Relaxed surfaces of BaCuSF (P4/nmm)

Miller indices refer to the conventional cell with roughly a = 4.1 Å, c = 9.1 Å. A slab's termination, or an adsorbate's site, needn't be the most stable one. Unless it was free, the lattice is the bulk crystal's, which may come from another functional.

A (102) slab (8 Ba, 8 Cu, 8 F and 8 S atoms), relaxed in r2SCAN:
32
Lattice="4.092 0 0 0 12.2181 0 0 0 26.4343" pbc="T T F"
F 3.069 11.5 7.758
Cu 3.069 5.295 8.433
Ba 3.069 8.951 8.378
S 3.069 3.018 8.636
S 1.023 6.42 8.654
Ba 1.023 0.566 8.813
F 1.023 10.165 9.314
Cu 1.023 3.937 9.481
Cu 3.069 2.609 10.945
F 3.069 8.814 10.872
Ba 3.069 6.213 11.418
S 3.069 0.332 11.584
S 1.023 3.7 11.902
Ba 1.023 10.053 12.014
Cu 1.023 1.366 12.353
F 1.023 7.456 12.429
F 3.069 6.016 14.005
Cu 3.069 12.107 14.081
Ba 3.069 3.419 14.421
S 3.069 9.772 14.533
S 1.023 0.922 14.851
Ba 1.023 7.259 15.016
Cu 1.023 10.863 15.489
F 1.023 4.658 15.562
Cu 3.069 9.535 16.954
F 3.069 3.307 17.12
Ba 3.069 0.688 17.622
S 3.069 7.052 17.781
S 1.023 10.454 17.799
Cu 1.023 8.177 18.001
Ba 1.023 4.521 18.056
F 1.023 1.972 18.677

A (101) slab (6 Ba, 6 Cu, 6 F and 6 S atoms), relaxed in r2SCAN:
24
Lattice="4.092 0 0 0 9.9522 0 0 0 26.1939" pbc="T T F"
S 3.069 1.977 8.148
F 3.069 7.841 8.251
Ba 1.023 9.277 8.858
Cu 1.023 2.515 9.013
Ba 3.069 5.437 9.547
F 1.023 6.919 10.061
Cu 3.069 1.824 10.438
S 1.023 3.451 11.099
S 3.069 9.903 11.674
Cu 1.023 1.268 12.041
F 3.069 6.12 12.02
Ba 1.023 7.594 12.7
Ba 3.069 3.897 13.494
Cu 3.069 0.271 14.153
F 1.023 5.372 14.173
S 1.023 1.589 14.52
S 3.069 8.041 15.095
Cu 1.023 9.668 15.756
F 3.069 4.573 16.133
Ba 1.023 6.054 16.647
Cu 3.069 8.977 17.181
Ba 3.069 2.215 17.336
F 1.023 3.651 17.943
S 1.023 9.515 18.046

A (100) slab (6 Ba, 6 Cu, 6 F and 6 S atoms), relaxed in r2SCAN with the first 8 atoms held:
24
Lattice="4.092 0 0 0 9.072 0 0 0 26.0301" pbc="T T F"
F 3.069 0 11.992
S 1.023 3.237 11.992
Cu 3.069 4.536 11.992
Ba 1.023 7.447 11.992
F 1.023 0 14.038
Ba 3.069 1.625 14.038
Cu 1.023 4.536 14.038
S 3.069 5.835 14.038
F 3.069 8.56 7.632
S 1.023 3.579 7.891
Ba 1.023 7.113 7.909
Cu 3.069 4.365 8.488
Ba 3.069 1.406 9.667
F 1.023 8.949 9.74
Cu 1.023 4.327 10.061
S 3.069 6.032 10.073
S 1.023 3.04 15.957
Cu 3.069 4.745 15.969
F 3.069 0.123 16.29
Ba 1.023 7.666 16.363
Cu 1.023 4.708 17.542
Ba 3.069 1.959 18.121
S 3.069 5.493 18.139
F 1.023 0.512 18.398

A (112) slab (10 Ba, 10 Cu, 10 F and 10 S atoms), relaxed in r2SCAN:
40
Lattice="5.787 0 0 0 10.7606 0 0 0 26.5996" pbc="T T F"
S 0 3.936 8.014
Ba 2.894 9.885 8.184
F 1.544 7.791 8.292
F 4.243 7.791 8.292
Ba 2.894 5.558 8.559
S 0 0.254 8.943
Cu 1.256 2.284 8.903
Cu 4.531 2.284 8.903
Ba 0 8.139 10.303
S 2.894 2.462 10.41
F 1.504 6.073 10.743
F 4.283 6.073 10.743
Cu 1.326 0.612 10.979
Cu 4.461 0.612 10.979
Ba 0 4.035 11.264
S 2.894 9.595 11.375
S 0 1.071 12.897
Ba 2.894 6.712 12.882
F 1.497 4.536 13.3
F 4.29 4.536 13.3
Cu 1.405 9.916 13.3
Cu 4.382 9.916 13.3
Ba 2.894 2.361 13.718
S 0 8.002 13.702
S 2.894 10.238 15.225
Ba 0 5.037 15.336
Cu 1.326 8.461 15.62
Cu 4.461 8.461 15.62
F 1.504 3 15.857
F 4.283 3 15.857
S 2.894 6.61 16.19
Ba 0 0.933 16.296
Cu 1.256 6.788 17.696
Cu 4.531 6.788 17.696
S 0 8.819 17.657
Ba 2.894 3.514 18.04
F 1.544 1.281 18.308
F 4.243 1.281 18.308
Ba 2.894 9.948 18.415
S 0 5.136 18.585
